Relaxed crystal structures

GaS (R3m), relaxed in r2SCAN:
{"group": "R3m", "cell": {"a": 3.594, "c": 24.193}, "sites": [["Ga", "3a", 0, 0, 0.0505], ["Ga", "3a", 0, 0, 0.9495], ["S", "3a", 0, 0, 0.7613], ["S", "3a", 0, 0, 0.5721]]}

GaS (R-3m), relaxed in r2SCAN:
{"group": "R-3m", "cell": {"a": 3.603, "c": 24.079}, "sites": [["Ga", "6c", 0, 0, 0.0506], ["S", "6c", 0, 0, 0.7614]]}

GaS (C2/m), relaxed in r2SCAN:
{"group": "C2/m", "cell": {"a": 16.619, "b": 3.594, "c": 9.669, "beta": 106.74}, "sites": [["Ga", "4i", 0.8612, 0, 0.075], ["Ga", "4i", 0.7534, 0, 0.197], ["Ga", "4i", 0.4321, 0, 0.4087], ["S", "4i", 0.4493, 0, 0.1727], ["S", "4i", 0.8456, 0, 0.4313], ["S", "4i", 0.1609, 0, 0.1741]]}
